Relaxed structures from a DFT study of Al on Ga's site at the threading edge (a-type) dislocation in GaN (P63mc)

They can include metastable forms and reference structures, such as a clean host or a free molecule. Learned potentials proposed many of the starting structures, and made any amorphous part.

The host after the guest has left (340 Ga and 340 N atoms), relaxed in r2SCAN:
680
Lattice="27.1075 0 -0.0001 1.6682 27.6389 -0.0003 0 0 10.3674" pbc="T T T"
Ga 19.481 0.194 0.001
Ga 22.839 0.232 0
Ga 16.12 0.285 0.001
Ga 26.237 0.38 0
Ga 12.718 0.481 0
Ga 2.539 0.553 0
Ga 5.942 0.694 0
Ga 9.315 0.667 0
Ga 7.634 3.456 -0.001
Ga 13.752 17.236 -0.001
Ga 10.704 17.379 -0.001
Ga 23.861 19.728 -0.001
Ga 18.453 19.751 0.001
Ga 26.871 19.94 -0.001
Ga 15.441 19.963 0.001
Ga 2.873 20.087 -0.001
Ga 12.342 20.104 0
Ga 6.029 20.169 -0.001
Ga 9.195 20.175 -0.001
Ga 21.128 22.327 0.042
Ga 24.716 22.529 0.002
Ga 17.568 22.564 0.004
Ga 14.193 22.764 -0.001
Ga 19.436 25.134 0.006
Ga 22.845 25.109 0.005
Ga 16.011 25.344 0.002
Ga 26.277 25.281 0.002
Ga 2.574 25.458 0
Ga 12.624 25.532 0
Ga 5.945 25.588 -0.001
Ga 9.282 25.618 0
Ga 21.163 19.181 0.124
N 18.025 8.425 1.946
N 21.158 8.38 1.946
N 24.297 8.43 1.945
N 14.929 8.562 1.945
N 27.403 8.573 1.944
N 3.317 8.798 1.935
N 11.912 8.777 1.938
N 6.134 9.196 1.886
N 9.095 9.175 1.889
N 19.625 11.173 1.937
N 22.693 11.172 1.937
N 16.585 11.306 1.939
N 25.739 11.304 1.937
N 1.625 11.537 1.936
N 13.597 11.53 1.938
N 4.56 11.831 1.921
N 10.666 11.818 1.923
N 7.617 11.943 1.917
N 21.158 13.917 1.925
N 18.143 14.031 1.93
N 24.178 14.02 1.929
N 15.175 14.287 1.938
N 27.149 14.282 1.936
N 3.02 14.526 1.933
N 12.201 14.523 1.935
N 6.071 14.661 1.931
N 9.158 14.66 1.932
N 19.674 16.713 1.913
N 22.645 16.696 1.911
N 16.752 17.039 1.936
N 25.567 17.02 1.934
N 1.455 17.245 1.938
N 13.759 17.256 1.94
N 4.513 17.386 1.939
N 7.613 17.435 1.94
N 10.709 17.391 1.94
N 21.165 19.476 1.916
N 18.419 19.778 1.931
N 23.897 19.754 1.928
N 15.422 19.976 1.941
N 26.891 19.95 1.938
N 2.881 20.088 1.944
N 12.334 20.108 1.945
N 6.031 20.167 1.946
N 9.193 20.175 1.947
N 19.481 0.17 1.967
N 22.836 0.203 1.966
N 16.124 0.257 1.968
N 26.234 0.344 1.963
N 12.723 0.449 1.967
N 2.537 0.519 1.964
N 9.316 0.644 1.971
N 5.941 0.67 1.97
N 17.84 2.917 1.962
N 21.153 2.889 1.961
N 24.483 2.947 1.96
N 14.499 3.033 1.964
N 0.75 3.084 1.962
N 11.097 3.234 1.969
N 4.169 3.272 1.967
N 7.635 3.445 1.982
N 19.528 5.624 1.956
N 22.787 5.631 1.955
N 16.264 5.696 1.958
N 26.068 5.716 1.956
N 12.962 5.848 1.962
N 2.287 5.877 1.96
N 9.559 6.121 1.974
N 5.703 6.15 1.972
N 21.132 22.315 2.001
N 17.564 22.54 1.968
N 24.722 22.503 1.966
N 14.188 22.747 1.959
N 28.117 22.698 1.957
N 4.328 22.833 1.955
N 7.613 22.893 1.956
N 10.89 22.865 1.957
N 19.44 25.11 1.976
N 22.844 25.085 1.975
N 26.276 25.247 1.965
N 16.014 25.314 1.968
N 2.573 25.425 1.961
N 12.625 25.508 1.965
N 5.943 25.563 1.962
N 9.281 25.597 1.964
Ga 19.49 2.021 2.592
Ga 16.148 2.107 2.592
Ga 22.827 2.051 2.591
Ga 26.198 2.182 2.592
Ga 12.761 2.296 2.594
Ga 2.495 2.358 2.594
Ga 5.926 2.53 2.597
Ga 9.335 2.505 2.598
Ga 21.158 4.731 2.59
Ga 17.879 4.76 2.59
Ga 24.446 4.787 2.59
Ga 0.661 4.919 2.59
Ga 14.578 4.875 2.591
Ga 4.056 5.11 2.595
Ga 11.204 5.075 2.596
Ga 7.644 5.312 2.634
Ga 16.43 7.535 2.592
Ga 19.577 7.464 2.591
Ga 22.742 7.47 2.591
Ga 25.899 7.552 2.591
Ga 1.901 7.699 2.591
Ga 13.331 7.676 2.593
Ga 4.911 7.911 2.591
Ga 10.319 7.889 2.593
Ga 21.159 10.212 2.59
Ga 18.068 10.26 2.591
Ga 24.254 10.264 2.59
Ga 15.02 10.403 2.591
Ga 27.309 10.412 2.59
Ga 3.196 10.639 2.586
Ga 12.03 10.622 2.587
Ga 6.113 10.985 2.585
Ga 9.113 10.97 2.586
Ga 19.622 12.995 2.587
Ga 22.694 12.993 2.587
Ga 16.588 13.139 2.588
Ga 25.735 13.135 2.587
Ga 1.607 13.38 2.585
Ga 13.613 13.376 2.586
Ga 4.579 13.642 2.588
Ga 10.644 13.633 2.589
Ga 7.614 13.743 2.588
Ga 21.155 15.72 2.58
Ga 24.193 15.836 2.582
Ga 18.126 15.85 2.582
Ga 15.186 16.133 2.586
Ga 27.136 16.125 2.585
Ga 3.022 16.353 2.588
Ga 12.197 16.353 2.589
Ga 6.074 16.48 2.589
Ga 9.151 16.48 2.59
Ga 19.71 18.521 2.567
Ga 22.608 18.499 2.565
Ga 16.851 18.885 2.588
Ga 25.463 18.862 2.586
Ga 1.373 19.079 2.588
Ga 13.839 19.092 2.59
Ga 4.476 19.215 2.588
Ga 10.746 19.221 2.589
Ga 7.613 19.263 2.589
Ga 19.215 21.495 2.578
Ga 23.067 21.46 2.577
Ga 15.803 21.782 2.581
Ga 26.492 21.75 2.579
Ga 2.708 21.911 2.585
Ga 12.503 21.935 2.586
Ga 5.985 21.997 2.587
Ga 9.242 22.006 2.587
Ga 21.138 24.183 2.591
Ga 24.603 24.333 2.588
Ga 17.677 24.374 2.589
Ga 28.022 24.525 2.588
Ga 14.274 24.581 2.589
Ga 4.287 24.667 2.589
Ga 7.617 24.73 2.59
Ga 10.932 24.702 2.59
Ga 22.83 26.946 2.591
Ga 19.457 26.972 2.592
Ga 26.233 27.086 2.591
Ga 16.053 27.158 2.592
Ga 2.535 27.26 2.592
Ga 5.933 27.407 2.592
Ga 9.291 27.445 2.592
Ga 12.652 27.354 2.592
Ga 7.608 8.458 2.716
N 21.158 4.747 4.548
N 17.882 4.775 4.549
N 24.444 4.806 4.547
N 0.655 4.941 4.549
N 16.437 7.531 4.537
N 19.579 7.465 4.538
N 22.741 7.472 4.538
N 25.891 7.551 4.535
N 1.881 7.689 4.53
N 13.349 7.663 4.533
N 4.874 7.885 4.52
N 10.353 7.861 4.523
N 7.606 8.161 4.509
N 18.062 10.248 4.532
N 21.159 10.204 4.532
N 24.259 10.253 4.531
N 15.012 10.383 4.532
N 27.317 10.394 4.53
N 3.205 10.619 4.526
N 12.02 10.6 4.528
N 6.127 10.942 4.503
N 9.098 10.925 4.505
N 19.614 12.979 4.524
N 22.701 12.978 4.523
N 16.571 13.116 4.527
N 25.752 13.114 4.525
N 1.623 13.357 4.528
N 13.597 13.352 4.53
N 4.594 13.619 4.521
N 10.629 13.608 4.522
N 7.614 13.722 4.517
N 21.154 15.696 4.509
N 18.105 15.821 4.515
N 24.212 15.808 4.513
N 15.175 16.109 4.53
N 27.147 16.103 4.528
N 3.033 16.335 4.529
N 12.186 16.333 4.531
N 6.079 16.467 4.529
N 9.146 16.466 4.529
N 22.638 18.443 4.478
N 19.677 18.464 4.481
N 25.454 18.841 4.526
N 16.859 18.862 4.53
N 1.369 19.066 4.536
N 13.842 19.077 4.537
N 4.475 19.209 4.537
N 10.747 19.214 4.538
N 7.613 19.259 4.538
N 2.704 21.923 4.548
N 12.507 21.943 4.55
N 5.985 22.008 4.547
N 9.244 22.015 4.547
N 19.49 2.043 4.556
N 16.147 2.132 4.557
N 22.829 2.076 4.554
N 26.199 2.214 4.553
N 12.758 2.326 4.559
N 2.496 2.392 4.558
N 9.332 2.529 4.568
N 5.928 2.555 4.568
N 14.583 4.893 4.551
N 4.05 5.136 4.558
N 11.207 5.1 4.56
N 7.639 5.324 4.593
N 19.212 21.518 4.566
N 23.069 21.489 4.564
N 15.809 21.791 4.554
N 26.485 21.762 4.552
N 21.137 24.194 4.573
N 17.675 24.405 4.56
N 24.603 24.367 4.559
N 14.273 24.606 4.556
N 28.022 24.555 4.553
N 4.288 24.692 4.552
N 10.932 24.722 4.554
N 7.618 24.75 4.552
N 19.456 26.995 4.563
N 22.83 26.969 4.562
N 26.235 27.121 4.556
N 16.049 27.19 4.559
N 2.538 27.295 4.555
N 5.936 27.436 4.558
N 12.648 27.382 4.56
N 9.29 27.469 4.559
Ga 19.481 0.194 5.184
Ga 22.839 0.232 5.184
Ga 16.12 0.285 5.184
Ga 26.237 0.38 5.184
Ga 12.718 0.481 5.184
Ga 2.539 0.553 5.184
Ga 5.942 0.694 5.184
Ga 9.315 0.667 5.184
Ga 17.84 2.938 5.182
Ga 21.155 2.91 5.181
Ga 24.485 2.973 5.181
Ga 0.75 3.115 5.181
Ga 14.497 3.058 5.181
Ga 4.169 3.306 5.181
Ga 11.095 3.265 5.181
Ga 7.634 3.456 5.183
Ga 19.53 5.633 5.179
Ga 22.786 5.642 5.179
Ga 16.269 5.705 5.178
Ga 26.064 5.728 5.176
Ga 2.28 5.889 5.171
Ga 12.969 5.857 5.173
Ga 9.557 6.145 5.17
Ga 5.705 6.179 5.169
Ga 18.025 8.418 5.181
Ga 21.158 8.376 5.18
Ga 24.296 8.424 5.18
Ga 14.933 8.547 5.182
Ga 27.399 8.56 5.18
Ga 3.309 8.777 5.178
Ga 11.92 8.754 5.18
Ga 6.163 9.14 5.157
Ga 9.062 9.117 5.159
Ga 19.621 11.159 5.181
Ga 22.697 11.159 5.181
Ga 16.574 11.286 5.181
Ga 25.75 11.286 5.18
Ga 1.636 11.515 5.177
Ga 13.586 11.506 5.178
Ga 4.58 11.803 5.174
Ga 10.646 11.789 5.175
Ga 7.616 11.918 5.172
Ga 21.158 13.896 5.179
Ga 18.127 14.006 5.18
Ga 24.193 13.997 5.18
Ga 15.158 14.263 5.178
Ga 27.165 14.259 5.177
Ga 3.037 14.504 5.179
Ga 12.183 14.5 5.18
Ga 6.078 14.646 5.179
Ga 9.15 14.644 5.179
Ga 19.658 16.669 5.178
Ga 22.659 16.654 5.177
Ga 16.742 17.017 5.179
Ga 25.576 17 5.177
Ga 1.463 17.227 5.182
Ga 13.752 17.236 5.183
Ga 4.518 17.375 5.182
Ga 7.613 17.427 5.182
Ga 10.704 17.379 5.183
Ga 23.861 19.728 5.183
Ga 18.453 19.75 5.185
Ga 26.871 19.94 5.183
Ga 15.441 19.963 5.185
Ga 2.873 20.087 5.183
Ga 12.342 20.104 5.184
Ga 6.029 20.169 5.183
Ga 9.195 20.175 5.183
Ga 21.128 22.328 5.226
Ga 24.716 22.529 5.186
Ga 17.568 22.564 5.187
Ga 28.111 22.721 5.182
Ga 14.193 22.764 5.183
Ga 4.326 22.852 5.182
Ga 7.614 22.908 5.182
Ga 10.893 22.879 5.182
Ga 19.436 25.134 5.189
Ga 22.845 25.109 5.189
Ga 16.011 25.344 5.186
Ga 26.277 25.281 5.186
Ga 2.574 25.458 5.184
Ga 12.624 25.532 5.184
Ga 5.945 25.588 5.183
Ga 9.282 25.618 5.183
Ga 21.163 19.183 5.308
N 22.836 0.203 7.15
N 26.234 0.344 7.147
N 2.537 0.519 7.148
N 17.84 2.917 7.146
N 21.153 2.889 7.144
N 24.483 2.947 7.144
N 14.499 3.033 7.148
N 0.75 3.084 7.145
N 19.528 5.624 7.139
N 22.787 5.631 7.139
N 16.264 5.697 7.141
N 26.068 5.716 7.14
N 12.962 5.848 7.146
N 2.287 5.877 7.144
N 18.025 8.425 7.13
N 21.158 8.38 7.129
N 24.297 8.43 7.129
N 14.929 8.562 7.129
N 27.403 8.573 7.127
N 3.317 8.798 7.118
N 11.912 8.777 7.122
N 6.134 9.196 7.07
N 9.095 9.175 7.073
N 19.625 11.173 7.121
N 22.693 11.172 7.12
N 16.585 11.306 7.123
N 25.739 11.304 7.121
N 1.625 11.537 7.12
N 13.597 11.53 7.122
N 4.56 11.831 7.105
N 10.666 11.818 7.107
N 7.617 11.943 7.101
N 21.158 13.917 7.109
N 18.143 14.031 7.114
N 24.178 14.02 7.112
N 15.175 14.288 7.122
N 27.149 14.282 7.12
N 3.02 14.526 7.117
N 12.201 14.523 7.118
N 6.071 14.661 7.115
N 9.158 14.66 7.116
N 19.674 16.713 7.097
N 22.644 16.696 7.094
N 16.752 17.039 7.12
N 25.567 17.02 7.118
N 1.455 17.245 7.122
N 13.759 17.256 7.124
N 4.513 17.386 7.123
N 7.613 17.435 7.124
N 10.709 17.391 7.124
N 21.166 19.478 7.1
N 18.419 19.778 7.115
N 23.898 19.754 7.112
N 15.422 19.976 7.125
N 26.891 19.951 7.122
N 2.881 20.088 7.127
N 12.334 20.108 7.129
N 6.031 20.167 7.13
N 9.193 20.175 7.13
N 14.188 22.747 7.143
N 28.117 22.698 7.14
N 4.328 22.833 7.139
N 7.613 22.893 7.14
N 10.89 22.865 7.141
N 26.276 25.248 7.149
N 2.573 25.425 7.145
N 12.625 25.508 7.148
N 5.943 25.563 7.146
N 9.281 25.597 7.147
N 19.481 0.17 7.151
N 16.124 0.257 7.152
N 12.723 0.449 7.151
N 9.316 0.644 7.155
N 5.941 0.67 7.154
N 11.097 3.234 7.152
N 4.169 3.272 7.151
N 7.635 3.445 7.165
N 9.559 6.121 7.158
N 5.703 6.15 7.156
N 21.132 22.316 7.184
N 17.564 22.54 7.152
N 24.722 22.503 7.15
N 19.44 25.11 7.16
N 22.844 25.085 7.159
N 16.014 25.314 7.151
Ga 22.609 18.499 7.748
Ga 19.49 2.021 7.775
Ga 16.148 2.107 7.776
Ga 22.827 2.051 7.775
Ga 26.198 2.182 7.776
Ga 12.761 2.296 7.778
Ga 2.495 2.358 7.778
Ga 5.927 2.53 7.781
Ga 9.335 2.505 7.781
Ga 21.158 4.731 7.774
Ga 17.879 4.76 7.774
Ga 24.446 4.787 7.773
Ga 0.661 4.919 7.774
Ga 14.578 4.875 7.774
Ga 4.056 5.11 7.778
Ga 11.204 5.075 7.779
Ga 7.644 5.312 7.818
Ga 16.43 7.535 7.776
Ga 19.577 7.464 7.775
Ga 22.743 7.47 7.774
Ga 25.899 7.552 7.775
Ga 1.901 7.699 7.775
Ga 13.331 7.676 7.777
Ga 4.911 7.911 7.775
Ga 10.319 7.889 7.777
Ga 21.159 10.212 7.774
Ga 18.068 10.26 7.775
Ga 24.254 10.264 7.774
Ga 15.02 10.403 7.774
Ga 27.309 10.412 7.773
Ga 3.196 10.639 7.769
Ga 12.03 10.622 7.771
Ga 6.113 10.985 7.769
Ga 9.113 10.97 7.77
Ga 19.622 12.995 7.771
Ga 22.694 12.993 7.77
Ga 16.588 13.139 7.771
Ga 25.735 13.135 7.771
Ga 1.607 13.38 7.769
Ga 13.613 13.376 7.77
Ga 4.579 13.642 7.771
Ga 10.645 13.633 7.772
Ga 7.614 13.743 7.771
Ga 21.155 15.721 7.764
Ga 24.192 15.836 7.765
Ga 18.126 15.85 7.766
Ga 15.186 16.133 7.77
Ga 27.136 16.125 7.769
Ga 3.022 16.353 7.772
Ga 12.197 16.353 7.773
Ga 6.074 16.48 7.773
Ga 9.151 16.48 7.773
Ga 19.71 18.521 7.751
Ga 16.851 18.885 7.772
Ga 25.463 18.862 7.77
Ga 1.373 19.08 7.772
Ga 13.839 19.092 7.774
Ga 4.476 19.215 7.772
Ga 10.746 19.221 7.773
Ga 7.613 19.263 7.772
Ga 19.215 21.495 7.761
Ga 23.067 21.46 7.76
Ga 15.803 21.782 7.765
Ga 26.492 21.75 7.763
Ga 2.708 21.911 7.768
Ga 12.503 21.935 7.77
Ga 5.985 21.997 7.771
Ga 9.242 22.006 7.771
Ga 21.138 24.183 7.774
Ga 24.603 24.333 7.772
Ga 17.677 24.374 7.773
Ga 28.022 24.525 7.772
Ga 14.274 24.581 7.773
Ga 4.287 24.667 7.772
Ga 7.617 24.73 7.773
Ga 10.932 24.702 7.773
Ga 22.83 26.946 7.775
Ga 19.457 26.973 7.775
Ga 26.233 27.086 7.775
Ga 16.053 27.159 7.776
Ga 2.535 27.26 7.775
Ga 5.933 27.407 7.775
Ga 9.291 27.445 7.776
Ga 12.652 27.354 7.776
Ga 7.608 8.458 7.9
N 19.49 2.043 9.739
N 16.147 2.131 9.74
N 22.829 2.076 9.738
N 26.199 2.214 9.737
N 12.758 2.326 9.743
N 2.496 2.392 9.741
N 21.158 4.746 9.731
N 17.882 4.775 9.733
N 24.444 4.806 9.731
N 0.655 4.941 9.732
N 14.583 4.893 9.735
N 4.05 5.136 9.742
N 11.207 5.1 9.744
N 16.437 7.531 9.721
N 19.579 7.465 9.722
N 22.741 7.472 9.721
N 25.891 7.551 9.719
N 1.881 7.689 9.714
N 13.349 7.663 9.717
N 4.874 7.885 9.704
N 10.353 7.861 9.707
N 7.606 8.161 9.693
N 18.062 10.248 9.716
N 21.159 10.204 9.715
N 24.259 10.253 9.715
N 15.012 10.383 9.715
N 27.317 10.394 9.714
N 3.205 10.619 9.71
N 12.02 10.6 9.712
N 6.127 10.942 9.686
N 9.098 10.925 9.689
N 19.614 12.979 9.707
N 22.701 12.978 9.707
N 16.571 13.116 9.71
N 25.752 13.114 9.709
N 1.623 13.357 9.712
N 13.597 13.352 9.713
N 4.594 13.619 9.704
N 10.629 13.608 9.706
N 7.614 13.722 9.701
N 21.154 15.696 9.692
N 18.105 15.821 9.698
N 24.212 15.808 9.696
N 15.175 16.109 9.714
N 27.147 16.103 9.712
N 3.033 16.335 9.713
N 12.186 16.333 9.715
N 6.079 16.467 9.712
N 9.146 16.466 9.713
N 22.638 18.443 9.661
N 19.677 18.464 9.664
N 25.454 18.841 9.71
N 16.859 18.862 9.713
N 1.369 19.066 9.719
N 13.842 19.077 9.721
N 4.475 19.209 9.721
N 10.747 19.214 9.722
N 7.613 19.259 9.721
N 19.213 21.518 9.749
N 23.068 21.489 9.747
N 15.809 21.791 9.738
N 26.485 21.762 9.736
N 2.704 21.923 9.732
N 12.507 21.943 9.733
N 5.985 22.008 9.731
N 9.244 22.015 9.731
N 17.675 24.405 9.744
N 24.603 24.367 9.742
N 14.273 24.606 9.739
N 28.022 24.555 9.737
N 4.288 24.692 9.736
N 10.932 24.722 9.737
N 7.618 24.75 9.736
N 19.456 26.995 9.746
N 22.83 26.969 9.745
N 26.235 27.121 9.74
N 16.049 27.19 9.743
N 2.538 27.295 9.739
N 5.936 27.436 9.742
N 12.648 27.382 9.743
N 9.29 27.469 9.743
N 9.332 2.529 9.752
N 5.928 2.555 9.751
N 7.639 5.324 9.777
N 21.137 24.194 9.757
Ga 6.163 9.14 10.341
Ga 9.062 9.117 10.343
Ga 17.84 2.938 10.365
Ga 21.155 2.91 10.365
Ga 24.485 2.973 10.364
Ga 0.75 3.115 10.364
Ga 14.497 3.058 10.365
Ga 4.169 3.306 10.364
Ga 11.095 3.265 10.365
Ga 19.53 5.633 10.363
Ga 22.786 5.642 10.362
Ga 16.269 5.705 10.362
Ga 26.064 5.728 10.36
Ga 2.28 5.889 10.355
Ga 12.969 5.857 10.357
Ga 9.557 6.145 10.354
Ga 5.705 6.179 10.353
Ga 18.026 8.418 10.365
Ga 21.158 8.376 10.364
Ga 24.296 8.424 10.364
Ga 14.933 8.547 10.365
Ga 27.399 8.56 10.364
Ga 3.309 8.777 10.362
Ga 11.92 8.754 10.364
Ga 19.621 11.159 10.365
Ga 22.697 11.159 10.364
Ga 16.574 11.286 10.365
Ga 25.75 11.286 10.364
Ga 1.636 11.515 10.361
Ga 13.586 11.506 10.362
Ga 4.58 11.803 10.357
Ga 10.646 11.789 10.358
Ga 7.616 11.918 10.356
Ga 21.158 13.896 10.363
Ga 18.127 14.006 10.364
Ga 24.193 13.997 10.363
Ga 15.158 14.263 10.362
Ga 27.165 14.259 10.361
Ga 3.037 14.504 10.363
Ga 12.183 14.5 10.363
Ga 6.078 14.646 10.362
Ga 9.15 14.644 10.363
Ga 19.658 16.669 10.361
Ga 22.659 16.654 10.36
Ga 16.742 17.017 10.362
Ga 25.576 17 10.361
Ga 1.463 17.227 10.365
Ga 4.518 17.375 10.366
Ga 7.613 17.427 10.366
Ga 28.111 22.721 10.365
Ga 4.326 22.852 10.365
Ga 7.614 22.908 10.366
Ga 10.893 22.879 10.366
